Relaxed structures: R-3m Ba3Nb2O8(01-12) on P4mm BaTiO3(100)

2 cells of Ba3Nb2O8(01-12) on 6 of BaTiO3(100), with [01-1-1] along [010]; the film is strained by +0.9% and +0.5% in the plane and −0.4% along its normal. The learned potential PET-MAD placed the film on the substrate, for up to three pairs of terminations. DFT then relaxed up to 6 Å on each side of the interface, with the rest of the substrate held and the rest of the film rigid, and the same atoms of each slab alone.

The interface (54 Ba, 16 Nb, 154 O and 30 Ti atoms), relaxed in r2SCAN+rVV10:
254
Lattice="7.9523 0 0 0 12.1137 0 0 0 51.2" pbc="T T F"
O 1.981 1.968 6.528
O 5.957 1.968 6.528
O 1.981 6.006 6.528
O 5.957 6.006 6.528
O 1.981 10.044 6.528
O 5.957 10.044 6.528
Ba 0.01 0.02 6.573
Ba 3.986 0.02 6.573
Ba 0.01 4.058 6.573
Ba 3.986 4.058 6.573
Ba 0.01 8.096 6.573
Ba 3.986 8.096 6.573
O 3.968 1.98 8.438
O 7.944 1.98 8.438
Ti 2.004 2.074 8.421
Ti 5.98 2.074 8.421
O 1.986 3.969 8.431
O 5.962 3.969 8.431
O 3.968 6.018 8.438
O 7.944 6.018 8.438
Ti 2.004 6.112 8.421
Ti 5.98 6.112 8.421
O 1.986 8.007 8.431
O 5.962 8.007 8.431
O 3.968 10.056 8.438
O 7.944 10.056 8.438
Ti 2.004 10.15 8.421
Ti 5.98 10.15 8.421
O 1.986 12.045 8.431
O 5.962 12.045 8.431
Ba 0.004 0.014 10.478
Ba 3.98 0.014 10.478
O 1.986 1.972 10.468
O 5.962 1.972 10.468
Ba 0.004 4.052 10.478
Ba 3.98 4.052 10.478
O 1.986 6.01 10.468
O 5.962 6.01 10.468
Ba 0.004 8.089 10.478
Ba 3.98 8.089 10.478
O 1.986 10.048 10.468
O 5.962 10.048 10.468
O 0 1.974 12.438
O 3.976 1.974 12.438
Ti 1.988 2.087 12.438
Ti 5.964 2.087 12.438
O 1.988 3.953 12.438
O 5.964 3.953 12.438
O 0 6.012 12.438
O 3.976 6.012 12.438
Ti 1.988 6.125 12.438
Ti 5.964 6.125 12.438
O 1.988 7.991 12.438
O 5.964 7.991 12.438
O 0 10.05 12.438
O 3.976 10.05 12.438
Ti 1.988 10.163 12.438
Ti 5.964 10.163 12.438
O 1.988 12.029 12.438
O 5.964 12.029 12.438
Ba 0 0.013 14.427
Ba 3.976 0.013 14.427
O 1.988 1.974 14.427
O 5.964 1.974 14.427
Ba 0 4.051 14.427
Ba 3.976 4.051 14.427
O 1.988 6.012 14.427
O 5.964 6.012 14.427
Ba 0 8.088 14.427
Ba 3.976 8.088 14.427
O 1.988 10.05 14.427
O 5.964 10.05 14.427
O 0 1.974 16.415
O 3.976 1.974 16.415
Ti 1.988 2.087 16.415
Ti 5.964 2.087 16.415
O 1.988 3.953 16.415
O 5.964 3.953 16.415
O 0 6.012 16.415
O 3.976 6.012 16.415
Ti 1.988 6.125 16.415
Ti 5.964 6.125 16.415
O 1.988 7.991 16.415
O 5.964 7.991 16.415
O 0 10.05 16.415
O 3.976 10.05 16.415
Ti 1.988 10.163 16.415
Ti 5.964 10.163 16.415
O 1.988 12.029 16.415
O 5.964 12.029 16.415
Ba 0 0.013 18.403
Ba 3.976 0.013 18.403
O 1.988 1.974 18.403
O 5.964 1.974 18.403
Ba 0 4.051 18.403
Ba 3.976 4.051 18.403
O 1.988 6.012 18.403
O 5.964 6.012 18.403
Ba 0 8.088 18.403
Ba 3.976 8.088 18.403
O 1.988 10.05 18.403
O 5.964 10.05 18.403
Ti 1.923 10.161 20.325
Ti 5.895 10.165 20.338
O 0.045 1.976 20.416
O 4.01 1.975 20.391
Ti 1.945 2.113 20.42
Ti 5.894 2.105 20.403
O 5.975 3.946 20.412
O 2.01 3.954 20.412
O 0.039 6.013 20.412
O 4.019 6.008 20.392
Ti 1.942 6.129 20.436
Ti 5.909 6.134 20.407
O 2.008 7.999 20.383
O 5.979 7.99 20.385
O 0.039 10.047 20.376
O 4.012 10.043 20.398
O 2.006 12.003 20.389
O 5.975 12.005 20.378
O 6.004 10.034 22.348
Ba 3.939 0.025 22.429
Ba 7.941 0.035 22.374
O 5.94 1.915 22.373
O 2.042 1.961 22.398
Ba 7.951 4.074 22.409
O 2.043 6.044 22.383
O 5.958 6.034 22.386
Ba 3.946 8.027 22.399
Ba 0.013 8.055 22.397
O 1.963 10.036 22.363
Ba 3.963 4.116 22.489
Ti 1.938 10.102 24.182
Ti 5.838 10.084 24.17
Ti 5.898 2.081 24.343
O 5.979 3.873 24.316
O 6.035 8.078 24.3
O 4.015 9.986 24.296
O 6.025 11.902 24.346
O 0.046 1.964 24.41
Ti 1.983 2.159 24.415
O 1.967 3.938 24.368
O 0.046 6.002 24.384
Ti 6.022 6.292 24.406
O 2 8.028 24.419
O 1.992 11.909 24.433
O 3.985 1.856 24.509
O 0.09 10.027 24.502
O 4.03 6.134 24.578
Ti 1.951 6.235 24.553
Ba 7.918 0.029 26.174
O 5.878 1.763 26.245
Ba 7.724 4.063 26.291
O 5.959 6.014 26.25
O 2.182 1.942 26.368
O 2.223 5.888 26.413
Nb 4.022 1.319 26.779
Nb 4.131 6.352 26.827
O 3.879 11.696 27.226
O 4.103 8.035 27.455
O 7.951 8.486 28.307
Ba 2.345 9.675 28.327
O 4.161 2.132 28.424
O 7.889 2.288 28.388
O 4.286 5.348 28.366
O 7.807 5.252 28.548
O 0.298 11.38 28.626
Ba 2.181 3.86 28.692
Nb 0.064 6.942 29.296
Nb 0.155 0.875 29.538
Ba 6.062 3.822 29.955
Ba 6.298 9.892 30.074
O 1.665 7 30.216
O 6.567 0.733 30.528
O 6.617 7.148 30.495
O 1.572 1.206 30.651
O 3.386 9.968 30.771
O 3.495 3.926 30.929
Ba 4.039 0.877 31.25
Ba 4.061 6.835 31.205
O 0.472 3.977 31.325
O 0.395 9.995 31.515
Nb 2.105 3.885 32.172
Nb 2.105 9.942 32.172
O 5.602 2.345 32.869
O 5.587 5.374 32.873
O 5.602 8.402 32.869
O 5.587 11.431 32.873
Ba 7.915 0.838 33.047
Ba 7.915 6.895 33.047
O 2.277 2.374 33.23
O 2.281 5.401 33.227
O 2.277 8.431 33.23
O 2.281 11.457 33.227
Nb 5.77 3.86 33.926
Nb 5.77 9.917 33.926
O 7.421 3.856 34.743
O 7.421 9.913 34.743
Ba 3.804 0.845 34.906
Ba 3.804 6.902 34.906
O 4.438 3.853 35.207
O 4.438 9.909 35.207
O 1.149 0.849 35.548
O 1.149 6.906 35.548
Ba 1.782 3.877 35.852
Ba 1.782 9.933 35.852
O 6.114 0.88 36.018
O 6.114 6.937 36.018
Nb 7.768 0.857 36.83
Nb 7.768 6.914 36.83
O 3.298 2.345 37.531
O 3.313 5.374 37.526
O 3.298 8.402 37.531
O 3.313 11.431 37.526
Ba 5.626 3.866 37.704
Ba 5.626 9.923 37.704
O 7.945 2.372 37.884
O 7.94 5.403 37.888
O 7.945 8.429 37.884
O 7.94 11.46 37.888
Nb 3.481 0.832 38.583
Nb 3.481 6.889 38.583
O 5.136 0.883 39.373
O 5.136 6.94 39.373
Ba 1.548 3.862 39.552
Ba 1.548 9.919 39.552
O 2.161 0.761 39.892
O 2.161 6.818 39.892
O 6.821 4.125 40.242
O 6.821 10.182 40.242
Ba 7.431 0.84 40.499
Ba 7.431 6.897 40.499
O 3.923 3.811 40.639
O 3.923 9.868 40.639
Nb 5.524 3.953 41.55
Nb 5.524 10.01 41.55
O 1 2.631 41.939
O 1 8.688 41.939
Ba 3.403 1.094 42.246
Ba 3.403 7.151 42.246
O 5.856 2.322 42.388
O 5.856 8.379 42.388
O 5.66 5.531 42.537
O 5.66 11.588 42.537
O 1.164 5.649 42.882
O 1.164 11.706 42.882
Nb 1.39 3.806 43.346
Nb 1.39 9.863 43.346
O 3.102 3.304 43.711
O 3.102 9.361 43.711
Ba 7.242 0.986 44.085
Ba 7.242 7.043 44.085
O 0.237 3.296 44.679
O 0.237 9.353 44.679

The strained slab of R-3m Ba3Nb2O8(01-12) alone (24 Ba, 16 Nb and 64 O atoms), relaxed in r2SCAN+rVV10:
104
Lattice="7.9523 0 0 0 12.1137 0 0 0 32" pbc="T T F"
O 5.272 0.24 6.683
O 5.281 6.323 6.685
Ba 6.273 4.031 7.294
Ba 6.275 10.072 7.288
O 2.433 0.33 7.709
O 2.438 6.388 7.706
Nb 4.165 0.777 8.04
Nb 4.167 6.84 8.044
O 4.419 2.613 8.514
O 4.418 8.672 8.532
O 7.856 2.514 8.85
O 7.857 8.57 8.851
O 7.666 5.356 8.987
O 7.659 11.414 8.984
Ba 2.17 4.128 9.156
Ba 2.166 10.189 9.163
O 4.574 5.648 9.426
O 4.566 11.712 9.434
Nb 0.047 0.929 9.822
Nb 0.051 6.986 9.825
O 1.639 0.782 10.75
O 1.644 6.843 10.751
Ba 6.102 3.874 10.872
Ba 6.101 9.934 10.87
O 6.697 1.087 11.124
O 6.7 7.142 11.126
O 3.421 3.808 11.499
O 3.423 9.866 11.502
Ba 4.027 0.842 11.83
Ba 4.031 6.9 11.829
O 0.445 3.933 12.004
O 0.447 9.989 11.999
Nb 2.093 3.885 12.797
Nb 2.093 9.942 12.797
O 5.59 2.345 13.494
O 5.575 5.373 13.498
O 5.59 8.402 13.494
O 5.575 11.43 13.498
Ba 7.903 0.837 13.672
Ba 7.903 6.894 13.672
O 2.265 2.374 13.855
O 2.27 5.4 13.852
O 2.265 8.431 13.855
O 2.27 11.457 13.852
Nb 5.759 3.86 14.551
Nb 5.759 9.916 14.551
O 7.41 3.856 15.368
O 7.41 9.912 15.368
Ba 3.793 0.844 15.531
Ba 3.793 6.901 15.531
O 4.426 3.852 15.832
O 4.426 9.909 15.832
O 1.137 0.849 16.173
O 1.137 6.906 16.173
Ba 1.771 3.876 16.477
Ba 1.771 9.933 16.477
O 6.103 0.879 16.643
O 6.103 6.936 16.643
Nb 7.757 0.856 17.455
Nb 7.757 6.913 17.455
O 3.286 2.345 18.156
O 3.301 5.373 18.151
O 3.286 8.402 18.156
O 3.301 11.43 18.151
Ba 5.615 3.866 18.329
Ba 5.615 9.923 18.329
O 7.933 2.372 18.509
O 7.929 5.402 18.513
O 7.933 8.428 18.509
O 7.929 11.459 18.513
Nb 3.47 0.831 19.208
Nb 3.47 6.888 19.208
O 5.124 0.883 19.998
O 5.124 6.94 19.998
Ba 1.537 3.861 20.177
Ba 1.537 9.918 20.177
O 2.149 0.76 20.517
O 2.149 6.817 20.517
O 6.809 4.125 20.867
O 6.809 10.181 20.867
Ba 7.42 0.839 21.124
Ba 7.42 6.896 21.124
O 3.911 3.811 21.264
O 3.911 9.868 21.264
Nb 5.513 3.953 22.175
Nb 5.513 10.009 22.175
O 0.988 2.631 22.564
O 0.988 8.688 22.564
Ba 3.391 1.093 22.871
Ba 3.391 7.15 22.871
O 5.844 2.322 23.013
O 5.844 8.378 23.013
O 5.648 5.53 23.162
O 5.648 11.587 23.162
O 1.153 5.649 23.507
O 1.153 11.706 23.507
Nb 1.379 3.805 23.971
Nb 1.379 9.862 23.971
O 3.09 3.304 24.336
O 3.09 9.361 24.336
Ba 7.231 0.986 24.71
Ba 7.231 7.043 24.71
O 0.225 3.295 25.304
O 0.225 9.352 25.304

The interface (54 Ba, 16 Nb, 154 O and 30 Ti atoms), relaxed in r2SCAN+rVV10:
254
Lattice="7.9523 0 0 0 12.1137 0 0 0 51.84" pbc="T T F"
O 0.096 1.929 6.596
O 4.073 1.929 6.596
O 2.035 3.887 6.618
O 6.011 3.887 6.618
O 0.096 5.967 6.596
O 4.073 5.967 6.596
O 2.035 7.925 6.618
O 6.011 7.925 6.618
O 0.096 10.005 6.596
O 4.073 10.005 6.596
O 2.035 11.963 6.618
O 6.011 11.963 6.618
Ti 1.912 2.096 6.729
Ti 5.888 2.096 6.729
Ti 1.912 6.134 6.729
Ti 5.888 6.134 6.729
Ti 1.912 10.172 6.729
Ti 5.888 10.172 6.729
Ba 3.957 0.009 8.529
Ba 7.934 0.009 8.529
Ba 3.957 4.047 8.529
Ba 7.934 4.047 8.529
Ba 3.957 8.085 8.529
Ba 7.934 8.085 8.529
O 2.011 1.966 8.609
O 5.987 1.966 8.609
O 2.011 6.004 8.609
O 5.987 6.004 8.609
O 2.011 10.042 8.609
O 5.987 10.042 8.609
O 0.048 1.962 10.596
O 4.024 1.962 10.596
Ti 1.919 2.101 10.614
Ti 5.895 2.101 10.614
O 2.007 3.935 10.599
O 5.984 3.935 10.599
O 0.048 6 10.596
O 4.024 6 10.596
Ti 1.919 6.139 10.614
Ti 5.895 6.139 10.614
O 2.007 7.973 10.599
O 5.984 7.973 10.599
O 0.048 10.038 10.596
O 4.024 10.038 10.596
Ti 1.919 10.177 10.614
Ti 5.895 10.177 10.614
O 2.007 12.011 10.599
O 5.984 12.011 10.599
Ba 0 0.013 12.582
Ba 3.976 0.013 12.582
O 1.988 1.974 12.582
O 5.964 1.974 12.582
Ba 0 4.051 12.582
Ba 3.976 4.051 12.582
O 1.988 6.012 12.582
O 5.964 6.012 12.582
Ba 0 8.088 12.582
Ba 3.976 8.088 12.582
O 1.988 10.05 12.582
O 5.964 10.05 12.582
O 0 1.974 14.57
O 3.976 1.974 14.57
Ti 1.988 2.087 14.57
Ti 5.964 2.087 14.57
O 1.988 3.953 14.57
O 5.964 3.953 14.57
O 0 6.012 14.57
O 3.976 6.012 14.57
Ti 1.988 6.125 14.57
Ti 5.964 6.125 14.57
O 1.988 7.991 14.57
O 5.964 7.991 14.57
O 0 10.05 14.57
O 3.976 10.05 14.57
Ti 1.988 10.163 14.57
Ti 5.964 10.163 14.57
O 1.988 12.029 14.57
O 5.964 12.029 14.57
Ba 0 0.013 16.558
Ba 3.976 0.013 16.558
O 1.988 1.974 16.558
O 5.964 1.974 16.558
Ba 0 4.051 16.558
Ba 3.976 4.051 16.558
O 1.988 6.012 16.558
O 5.964 6.012 16.558
Ba 0 8.088 16.558
Ba 3.976 8.088 16.558
O 1.988 10.05 16.558
O 5.964 10.05 16.558
O 0 1.974 18.546
O 3.976 1.974 18.546
Ti 1.988 2.087 18.546
Ti 5.964 2.087 18.546
O 1.988 3.953 18.546
O 5.964 3.953 18.546
O 0 6.012 18.546
O 3.976 6.012 18.546
Ti 1.988 6.125 18.546
Ti 5.964 6.125 18.546
O 1.988 7.991 18.546
O 5.964 7.991 18.546
O 0 10.05 18.546
O 3.976 10.05 18.546
Ti 1.988 10.163 18.546
Ti 5.964 10.163 18.546
O 1.988 12.029 18.546
O 5.964 12.029 18.546
Ba 3.971 0.002 20.503
O 1.992 1.961 20.492
O 5.975 1.962 20.491
Ba 3.975 4.06 20.499
Ba 7.942 4.061 20.502
O 1.99 6.021 20.52
Ba 3.961 8.084 20.529
Ba 7.948 8.089 20.539
O 1.983 10.04 20.518
Ba 7.945 12.11 20.498
O 5.983 6.04 20.564
O 5.978 10.034 20.572
O 0.013 1.966 22.477
O 3.992 1.981 22.474
Ti 1.933 2.059 22.479
Ti 5.969 2.092 22.534
O 1.955 3.966 22.486
O 5.995 3.979 22.532
O 4.032 6.034 22.544
O 1.978 12.043 22.497
O 5.98 12.018 22.54
O 0.007 6.012 22.59
Ti 1.909 6.104 22.579
Ti 5.948 6.101 22.582
O 1.953 8.015 22.554
Ti 1.934 10.146 22.592
O 4.019 10.068 22.556
O 7.947 10.062 22.626
Ti 5.931 10.172 22.573
O 6.006 7.993 22.667
Ba 3.902 3.955 24.278
Ba 3.896 0.142 24.363
O 1.985 1.945 24.365
O 6.019 1.932 24.373
O 2.018 5.978 24.438
Ba 3.928 8.07 24.365
Ba 0.007 0.067 24.455
Ba 0.078 3.946 24.526
O 2.033 10.102 24.454
O 5.982 5.914 24.636
Ba 0.044 8.101 24.605
O 5.922 10.172 24.697
O 4.126 3.071 26.724
O 4.227 7.958 26.973
Ba 5.275 5.415 27.06
Ba 5.057 10.584 27.139
O 1.181 3.062 27.197
O 1.177 8.192 27.448
O 2.839 0.348 27.595
Nb 2.782 2.256 27.654
Nb 2.827 7.956 28.186
O 6.465 0.297 28.484
O 6.351 3.492 28.93
O 6.666 6.381 28.931
O 6.582 9.582 28.949
Ba 0.935 11.039 28.973
O 3.049 6.366 29.145
Ba 0.82 4.704 29.176
O 3.173 9.461 29.233
O 3.032 2.916 29.381
Nb 6.599 1.78 29.607
Nb 6.798 7.978 29.866
O 0.329 1.684 30.371
Ba 4.776 4.783 30.698
O 0.408 8.023 30.834
Ba 4.817 10.902 30.88
O 5.361 1.568 30.981
O 5.423 7.953 31.099
O 2.088 11.091 31.403
O 2.15 4.837 31.498
Ba 2.666 1.846 31.734
Ba 2.779 7.838 31.784
O 7.119 4.791 31.879
O 7.059 10.9 32.026
Nb 0.789 4.853 32.74
Nb 0.789 10.91 32.74
O 4.286 0.337 33.437
O 4.271 3.365 33.441
O 4.286 6.394 33.437
O 4.271 9.422 33.441
Ba 6.599 1.844 33.614
Ba 6.599 7.901 33.614
O 0.961 0.307 33.798
O 0.966 3.338 33.794
O 0.961 6.364 33.798
O 0.966 9.395 33.794
Nb 4.455 4.878 34.493
Nb 4.455 10.935 34.493
O 6.106 4.883 35.31
O 6.106 10.94 35.31
Ba 2.489 1.837 35.474
Ba 2.489 7.894 35.474
O 3.122 4.886 35.775
O 3.122 10.943 35.775
O 7.786 1.832 36.116
O 7.786 7.889 36.116
Ba 0.466 4.862 36.419
Ba 0.466 10.919 36.419
O 4.799 1.802 36.586
O 4.799 7.859 36.586
Nb 6.453 1.825 37.398
Nb 6.453 7.882 37.398
O 1.982 0.336 38.099
O 1.997 3.365 38.094
O 1.982 6.393 38.099
O 1.997 9.422 38.094
Ba 4.311 4.872 38.272
Ba 4.311 10.929 38.272
O 6.629 0.31 38.452
O 6.625 3.336 38.456
O 6.629 6.367 38.452
O 6.625 9.393 38.456
Nb 2.166 1.85 39.151
Nb 2.166 7.907 39.151
O 3.82 1.798 39.941
O 3.82 7.855 39.941
Ba 0.233 4.877 40.119
Ba 0.233 10.934 40.119
O 0.845 1.921 40.46
O 0.845 7.978 40.46
O 5.505 4.614 40.809
O 5.505 10.67 40.809
Ba 6.116 1.842 41.066
Ba 6.116 7.899 41.066
O 2.607 4.927 41.207
O 2.607 10.984 41.207
Nb 4.208 4.786 42.118
Nb 4.208 10.842 42.118
O 7.637 0.051 42.507
O 7.637 6.107 42.507
Ba 2.087 1.588 42.813
Ba 2.087 7.645 42.813
O 4.54 0.36 42.956
O 4.54 6.417 42.956
O 4.344 3.208 43.105
O 4.344 9.265 43.105
O 7.801 3.09 43.45
O 7.801 9.146 43.45
Nb 0.074 4.933 43.914
Nb 0.074 10.99 43.914
O 1.786 5.434 44.279
O 1.786 11.491 44.279
Ba 5.926 1.696 44.653
Ba 5.926 7.753 44.653
O 6.873 5.443 45.247
O 6.873 11.5 45.247
